Relaxed structures from a DFT study of interstitial H near the interface of amorphous Al2O3 on amorphous In3GaZn2O8

They can include metastable forms and reference structures, such as a clean host or a free molecule. Learned potentials proposed many of the starting structures, and made any amorphous part.

A periodic cell (Al104Ga20HIn60O316Zn40, charge +1), relaxed in HSE06:
541
Lattice="11 11 0 -11 11 0 0 0 26.1985" pbc="T T T"
O 7.543 9.44 0.248
O -3.441 9.473 0.205
O 0.327 10.129 0.203
O 0.331 21.042 0.191
In -2.723 3.514 0.324
In -2.764 14.498 0.423
O -5.429 7.175 0.609
In 2.586 3.684 0.665
O 5.542 7.153 0.653
Zn -4.095 11.217 0.737
Zn -7.414 11.29 0.724
In 2.589 14.769 0.651
Zn 6.937 11.196 0.838
Zn 3.593 11.365 0.767
Ga -5.236 5.293 1.043
O -1.738 16.142 1.012
O -1.817 5.162 1.106
In 3.46 7.493 1.056
O 1.323 7.803 1.119
In -1.62 9.199 1.096
O 6.003 14.178 1.124
Ga -5.281 16.259 1.053
In 3.498 18.467 1.111
O 1.333 18.713 1.148
In -1.602 20.075 1.079
O -5.011 14.144 1.162
In -0.086 6.262 1.252
O 3.836 5.217 1.377
O 3.889 16.226 1.415
In 0.118 17.012 1.414
Zn 0.037 2.286 1.553
Zn 0.061 13.434 1.623
O -1.827 2.258 1.683
O -7.713 9.656 1.738
O 3.287 9.695 1.73
O -1.806 13.245 1.734
O -7.615 12.975 1.841
O 3.311 13.042 1.921
Zn -9.657 9.714 1.958
Zn 1.352 9.764 1.951
O 1.066 14.986 2.267
O -1.572 7.544 2.38
O -5.061 11.01 2.414
O -1.53 18.461 2.399
O 1.325 3.446 2.48
O 5.86 11.118 2.45
O -2.118 10.524 2.631
O 8.853 10.484 2.573
O -10.123 11.692 2.574
O 0.881 11.81 2.591
Zn -2.495 16.699 2.72
O -4.497 5.657 2.783
Zn -2.558 5.693 2.808
In -5.674 12.96 2.76
In 5.381 13.128 2.767
O -4.443 16.599 2.77
O 3.816 7.282 3.114
O -7.033 7.285 3.164
Zn 3.894 5.264 3.349
Ga -8.743 12.723 3.378
Zn 4.169 16.179 3.424
Zn -2.119 2.664 3.52
O 0.533 6.424 3.501
Ga 10.324 11.037 3.523
Ga -0.632 11.095 3.53
Ga 2.374 12.553 3.49
O 0.271 9.431 3.63
In 4.242 9.431 3.582
In -6.701 9.523 3.561
Zn -2.134 13.679 3.566
H -5.151 15.27 3.593
O 0.601 17.499 3.612
O 0.229 20.389 3.643
O -5.941 14.764 3.916
O -3.879 12.949 3.956
O 7.168 12.946 3.962
O -1.544 15.468 4.03
O -1.548 4.441 4.061
Ga -0.803 7.706 4.084
Ga -0.785 18.707 4.112
O 6.12 8.897 4.18
In -3.704 10.684 4.189
In 7.248 10.677 4.168
O -7.311 11.573 4.153
O 4.744 14.492 4.174
In 0.628 4.38 4.272
Zn 2.218 7.111 4.282
O -4.879 8.961 4.305
O 3.505 11.322 4.305
In 0.68 15.443 4.311
Zn 2.362 18.122 4.283
O -0.948 1.454 4.608
In -4.594 6.915 4.602
In 6.459 6.888 4.609
O -0.977 12.46 4.654
O 2.64 5.254 4.829
O 2.698 16.28 4.838
O 1.783 13.586 4.895
O 1.802 2.571 4.978
O -2.459 7.115 4.961
O -2.451 18.118 5
O 2.923 8.665 5.228
O -8.051 8.783 5.185
Zn 1.179 9.483 5.394
Zn 1.154 20.466 5.397
O -2.18 10.147 5.645
O 8.823 10.158 5.59
In 6.307 13.892 5.613
O -4.13 5.001 5.699
In -4.625 13.807 5.71
O -4.124 15.944 5.689
O -0.145 8.045 5.844
O -0.167 19.07 5.902
O -4.644 11.546 6.023
Zn 4.33 11.509 6.049
O 6.343 11.472 5.993
Zn -6.69 11.583 6.004
In -2.017 4.915 6.087
In -2.012 15.952 6.068
O 5.149 6.894 6.246
In 3.118 14.908 6.248
O 0.204 4.84 6.284
O -5.877 6.918 6.265
O 0.137 15.849 6.286
In 2.912 3.996 6.392
Zn 1.154 1.563 6.543
In 9.166 12.033 6.488
Zn 1.189 12.602 6.543
O -6.535 13.532 6.489
In -1.785 11.998 6.55
O 4.516 13.395 6.609
O -2.893 2.93 6.752
In -2.107 8.362 6.833
O -2.826 13.924 6.788
In -2.106 19.389 6.845
O -9.889 10.642 6.877
O 1.115 10.655 6.87
Zn 0.382 6.566 7.07
In 3.895 8.233 7.109
In -7.105 8.3 7.085
Zn 0.388 17.561 7.074
Zn -5.148 5.47 7.32
Zn -5.165 16.43 7.301
O -0.416 2.086 7.473
O -0.371 13.038 7.524
O -1.64 6.363 7.623
O -6.688 10.338 7.552
O 4.315 10.261 7.587
O -1.65 17.388 7.642
O 2.117 2.747 7.838
O 2.134 13.832 7.771
O 1.797 18.765 7.845
O 1.792 7.75 7.855
O -3.833 8.711 7.937
O 7.171 8.714 7.946
In -4.549 10.737 7.992
In 6.446 10.737 7.995
O 4.113 4.732 8.097
O 4.171 15.703 8.094
Ga 0.931 9.455 8.224
Ga 0.922 20.453 8.234
O -2.63 11.534 8.443
O 8.369 11.537 8.4
O -0.815 9.07 8.74
In -6.969 13.51 8.675
In 4.009 13.515 8.705
O -0.824 20.11 8.79
O -4.183 4.805 8.923
O -5.037 12.721 8.884
O 5.956 12.692 8.93
In -3.205 13.769 8.877
In 7.77 13.754 8.854
O -4.203 15.804 8.911
In 0.37 14.001 9.146
In 0.339 2.969 9.152
O 4.379 7.996 9.201
O -6.626 8.05 9.184
Zn -2.373 5.57 9.257
Zn -2.383 16.582 9.25
O -1.586 3.814 9.727
O -1.569 14.839 9.741
Zn 2.246 7.505 9.816
In -4.453 8.132 9.841
In 6.55 8.119 9.847
O -9.161 9.63 9.829
O 1.823 9.624 9.835
In -7.026 10.084 9.85
In 3.967 10.064 9.843
Zn 2.271 18.503 9.797
O -7.677 12.039 9.984
O 3.29 12.015 9.95
In 4.779 5.219 10.054
O -4.91 10.167 10.143
In 4.802 16.196 10.057
O 6.081 10.144 10.156
In 9.252 11.073 10.207
O -0.102 1.244 10.313
Ga -0.873 8.048 10.323
In -1.76 11.113 10.26
Ga -0.869 19.044 10.35
O 1.777 3.775 10.4
O -2.519 7.187 10.388
O -0.114 12.288 10.353
O 1.789 14.785 10.412
O -2.517 18.184 10.408
O 0.497 6.906 10.626
O 0.515 17.914 10.628
Zn -9.436 11.421 10.665
Zn 1.55 11.435 10.66
O 4.587 14.245 10.717
O -6.411 14.26 10.691
Zn 5.937 12.623 10.929
Zn -5.079 12.655 10.918
O -3.06 12.708 10.907
O 7.957 12.661 10.895
O 3.194 17.327 11.042
O 3.18 6.327 11.053
O -5.021 6.524 11.12
O 5.983 6.508 11.132
O -1.184 9.506 11.508
O -1.181 20.503 11.527
Ga -8.042 13.826 11.562
Ga 2.959 13.844 11.592
In 1.383 5.335 11.848
In -1.839 2.974 11.909
In -1.812 13.997 11.916
In 1.387 16.354 11.864
O -7.289 9.54 12.014
O 3.715 9.525 12.01
Zn -3.173 6.425 12.147
Zn -3.169 17.432 12.167
In -6.54 7.488 12.291
In 4.464 7.476 12.296
O -8.907 12.358 12.299
O 2.102 12.364 12.301
O -0.187 3.99 12.417
O -0.172 15.008 12.458
O -3.098 4.557 12.603
O -3.06 15.573 12.649
O -4.799 8.549 12.729
O 6.205 8.534 12.741
O -5.659 12.224 12.693
O 5.342 12.211 12.698
O 2.894 4.149 12.838
Zn -5.506 10.336 12.821
Zn 5.503 10.323 12.816
O 2.894 15.173 12.854
O -0.986 1.408 13.304
Ga -1.1 8.968 13.3
O -0.981 12.416 13.304
Ga -1.095 19.979 13.318
O -2.333 7.594 13.499
O -2.321 18.596 13.521
Ga 0.834 1.459 13.593
Ga 0.842 12.46 13.598
O 0.603 8.39 13.736
In 2.448 9.437 13.652
In -8.545 9.456 13.668
O 0.61 19.405 13.754
O 0.853 5.684 13.987
O 3.388 7.516 14.008
O 0.859 16.697 14.012
O 3.4 18.54 14.016
Al -0.071 4.229 14.139
Ga -5.104 13.039 14.214
Ga 5.9 13.037 14.212
Al -0.045 15.231 14.185
Al -3.495 4.226 14.291
O -5.336 14.883 14.267
O 5.668 14.878 14.263
Al -3.504 15.218 14.315
Zn 3.83 4.477 14.388
O 7.708 13.421 14.443
Zn 3.844 15.48 14.398
O 1.349 10.963 14.548
O -3.295 13.42 14.456
In -3.896 8.513 14.603
In 7.111 8.514 14.611
O -9.643 10.983 14.568
O 0.917 2.903 14.732
O -4.661 10.463 14.69
O 6.354 10.463 14.69
O 0.945 13.892 14.746
O -1.588 9.943 14.817
O 9.415 9.949 14.837
Al 0.726 7.092 14.944
O -1.587 4.513 14.993
Al 0.732 18.108 14.963
O -1.546 15.482 15.1
In -1.854 12.091 15.214
In 9.136 12.093 15.215
O -3.742 5.709 15.365
O -3.725 16.695 15.386
O -7.951 9.393 15.736
O 3.045 9.373 15.719
O 4.036 5.77 15.923
Al -2.044 5.963 15.943
O -0.818 7.259 15.852
Al -7.373 7.642 15.865
Al 3.619 7.625 15.855
O -5.757 12.579 15.937
O 5.256 12.578 15.939
O 4.044 16.78 15.923
O -0.808 18.27 15.875
O -5.39 7.69 15.965
O 5.609 7.679 15.955
Al -2.036 16.98 15.98
O 1.898 6.867 16.211
O 1.912 17.888 16.221
O 2.996 3.534 16.282
Al -1.248 8.969 16.295
Al -9.187 10.547 16.275
Al 1.812 10.529 16.253
Al -4.856 11.074 16.306
Al 6.149 11.069 16.306
O 3.016 14.536 16.29
Al -1.246 19.978 16.318
Al -5.24 5.866 16.415
Al 5.753 5.859 16.411
Al 1.197 2.657 16.488
Al 1.229 13.65 16.512
O -2.936 8.495 16.622
O 8.066 8.482 16.63
O -0.635 2.088 16.686
Al 2.363 5.193 16.714
O -0.611 13.074 16.685
Al 2.375 16.203 16.705
O -3.174 11.423 16.786
O 7.827 11.42 16.802
O 0.276 9.727 16.924
O 2.054 12.142 16.871
O -8.977 12.167 16.899
O 0.278 20.741 16.943
Al -6.468 13.881 16.957
Al 4.546 13.879 16.959
O 0.651 15.332 17.03
O 0.634 4.314 17.068
O -5.274 15.19 17.236
O 5.735 15.195 17.243
Al -1.231 3.585 17.444
O -5.512 9.862 17.408
O 5.491 9.852 17.4
Al -1.223 14.609 17.362
O -2.118 5.163 17.519
Al -4.472 8.292 17.499
Al 6.525 8.279 17.497
O -2.11 16.193 17.566
O -2.957 13.913 17.812
O -7.167 7.772 17.869
O 3.833 7.758 17.865
O 8.032 13.9 17.867
O -4.378 6.424 17.981
O -4.391 17.419 17.973
Al -3.734 4.481 18.128
Al -3.74 15.476 18.117
O -8.426 10.29 18.225
O 2.58 10.265 18.212
Al -6.934 9.426 18.342
Al 4.073 9.412 18.336
Al -3.088 12.26 18.335
Al 7.908 12.242 18.359
O 4.197 13.035 18.447
O 2.525 5.314 18.466
O -6.809 13.058 18.456
O 2.535 16.324 18.456
Al 0.82 9.632 18.66
Al 2.532 12.138 18.7
Al -8.467 12.167 18.72
Al 0.821 20.646 18.681
O 1.428 13.593 18.781
O 1.411 2.59 18.861
Al 2.687 6.976 18.951
Al 2.688 17.985 18.952
Al 1.087 4.386 19.108
Al 1.088 15.392 19.073
O -0.822 3.512 19.234
O 1.305 8.012 19.15
O -4.538 11.649 19.158
O 6.459 11.621 19.178
O -0.796 14.522 19.165
O 1.315 19.031 19.175
O -4.191 8.572 19.251
O 6.797 8.557 19.253
O -0.857 9.115 19.277
O -1.675 11.914 19.347
O -0.865 20.112 19.268
O 9.312 11.907 19.388
O 0.032 16.784 19.447
O 0.015 5.765 19.488
O 0.783 11.23 19.538
Al -0.119 12.879 19.511
Al -0.125 1.87 19.581
O -10.244 11.219 19.594
Al -3.795 6.848 19.703
Al -3.804 17.825 19.696
O -3.509 4.776 19.89
Al -0.348 7.463 19.92
O -3.517 15.773 19.872
Al -1.578 16.069 19.932
Al -0.351 18.464 19.913
Al -1.58 5.064 20.028
Al -5.935 12.586 19.965
Al 5.054 12.564 19.953
O -2.092 17.838 20.035
O -2.089 6.836 20.071
O -6.491 9.399 20.135
O 4.513 9.397 20.133
Al -1.535 10.389 20.247
Al -4.642 10.037 20.279
Al 6.362 10.019 20.285
Al 9.469 10.369 20.265
O -7.662 11.921 20.396
O 3.344 11.899 20.397
O 3.411 6.806 20.546
O 3.42 17.81 20.546
O 1.807 4.349 20.932
O -5.079 6.437 20.884
O 5.909 6.419 20.874
O 5.884 13.882 20.942
O 1.823 15.336 20.895
O -5.106 13.873 20.973
O 7.956 10.214 21.072
O -3.045 10.255 21.05
O 0.44 12.933 21.248
O 0.411 1.921 21.322
Al -6.193 7.812 21.292
Al 4.8 7.797 21.27
Al -4.881 15.668 21.326
Al 6.11 15.688 21.318
Al 0.943 11.224 21.433
O -5.451 11.41 21.375
O 5.561 11.406 21.401
O 2.057 9.856 21.549
Al -7.224 10.53 21.466
Al 3.773 10.499 21.48
Al -10.076 11.199 21.49
O 0.161 7.459 21.621
O -8.931 9.848 21.563
O -1.183 15.667 21.617
Al 2.928 16.52 21.632
O 0.135 18.45 21.627
O -1.201 4.649 21.72
Al 2.926 5.53 21.655
O 10.387 10.395 21.747
O -0.603 10.453 21.719
O -4.855 8.841 21.955
O 6.13 8.81 21.956
Al 1.352 3.125 22.115
Al 1.356 14.121 22.081
O 4.337 4.6 22.221
O 4.347 15.602 22.211
Al -4.509 12.714 22.304
Al 6.438 12.754 22.258
Al 1.677 8.192 22.391
Al 1.696 19.16 22.387
Al 0.092 16.768 22.507
Al 0.126 5.798 22.571
O -7.395 8.263 22.591
O 3.611 8.309 22.567
Al 7.54 9.522 22.634
Al -3.467 9.626 22.638
O 8.123 13.205 22.732
O -2.851 13.331 22.685
O -3.838 4.819 22.83
O 1.9 6.357 22.823
O -3.843 15.879 22.84
O 1.865 17.307 22.795
Al -2.252 3.959 22.966
O -8.256 13.41 23.001
O 2.751 13.441 22.999
Al -2.192 15.136 22.976
O -7.043 10.925 23.281
O 3.96 10.926 23.292
O 0.608 15.054 23.328
O 0.689 4.094 23.386
Al -0.571 10.07 23.415
O -10.015 11.41 23.438
O 0.994 11.46 23.418
O -2.051 19.831 23.445
Al -0.582 20.922 23.42
O -2.045 8.976 23.472
O -4.004 11.117 23.542
Al -6.885 14.404 23.511
Al 4.125 14.426 23.521
O 7.026 10.988 23.623
O -5.436 13.406 23.69
O 5.561 13.386 23.682
O -1.207 16.863 23.768
O -1.021 6.049 23.859
O 0.703 8.863 23.861
Al -8.378 11.859 23.87
Al 2.631 11.883 23.863
O 0.734 19.783 23.864
O -5.988 6.441 24.09
O 4.956 6.43 24.119
Al -4.442 5.763 24.233
Al -6.876 7.894 24.215
Al 4.097 7.899 24.191
Al 8.347 12.205 24.223
Al -5.609 10.801 24.315
Al -2.461 12.567 24.254
Al -4.501 16.746 24.252
Al -1.752 7.471 24.414
Al 5.369 10.765 24.356
Al -1.794 18.341 24.435
O 9.777 11.228 24.543
O -1.683 3.527 24.612
O -1.184 11.375 24.555
O -1.685 14.372 24.606
O -3.444 7.13 24.811
O -5.637 9.101 24.8
O 5.336 9.071 24.829
O -3.49 18.089 24.861
Al 0.039 3.87 24.984
Al 0.048 14.867 24.965
Al 0.488 0.568 25.309
O 2.774 8.075 25.321
Al 0.512 11.648 25.343
O -7.022 14.379 25.295
O 3.999 14.382 25.301
O 2.805 19.033 25.358
O -8.691 11.611 25.541
O 2.33 11.637 25.538
O -4.409 4.629 25.588
Al 0.995 8.504 25.612
O 7.443 12.749 25.639
O -3.558 12.791 25.642
Al -5.338 13.581 25.592
Al 5.666 13.559 25.596
O -4.45 15.599 25.602
Al 1 19.39 25.629
O 0.378 2.285 25.802
Al -4.469 8.207 25.794
Al 6.503 8.187 25.836
O -5.827 11.746 25.808
O 5.171 11.742 25.823
O -0.767 18.753 25.795
O -0.776 7.84 25.851
O 0.434 13.352 25.863
O 1.023 15.949 25.967
O 0.927 4.855 26.175
